Relaxed structures: Fm-3m Pt(100) on Fm-3m PaAs(100)

2 cells of Pt(100) on 1 of PaAs(100), with [010] along [011]; the film is strained by +3.6% and +3.6% in the plane and −6.2% along its normal. The learned potential PET-MAD placed the film on the substrate, for up to three pairs of terminations. DFT then relaxed up to 6 Å on each side of the interface, with the rest of the substrate held and the rest of the film rigid, and the same atoms of each slab alone.

The interface (As4Pa4Pt12), relaxed in r2SCAN+rVV10:
20
Lattice="4.0782 0 0 0 4.0782 0 0 0 33.6" pbc="T T F"
As 0.005 4.049 6.678
Pa 2.049 2.017 7.048
Pa 0.011 0 9.679
As 2.045 2.04 9.787
Pa 1.979 2.037 12.587
As 4.025 4.077 12.638
As 2.033 2.032 15.43
Pa 0.008 4.071 15.6
Pt 0.759 2.013 17.611
Pt 2.727 4.048 17.793
Pt 2.755 2.008 19.645
Pt 0.667 4.05 19.666
Pt 0.69 2.01 21.508
Pt 2.708 4.048 21.5
Pt 2.715 2.009 23.31
Pt 0.676 4.048 23.31
Pt 0.679 2.009 25.153
Pt 2.718 4.048 25.153
Pt 2.718 2.01 26.948
Pt 0.679 4.05 26.948

The strained slab of Fm-3m Pt(100) alone (Pt12), relaxed in r2SCAN+rVV10:
12
Lattice="4.0782 0 0 0 4.0782 0 0 0 22.4" pbc="T T F"
Pt 0.583 2 6.704
Pt 2.622 4.039 6.704
Pt 2.621 2 8.484
Pt 0.582 4.039 8.484
Pt 0.582 2 10.297
Pt 2.621 4.039 10.297
Pt 2.621 2 12.123
Pt 0.582 4.039 12.123
Pt 0.585 2 13.966
Pt 2.624 4.039 13.966
Pt 2.624 2.002 15.761
Pt 0.585 4.041 15.761
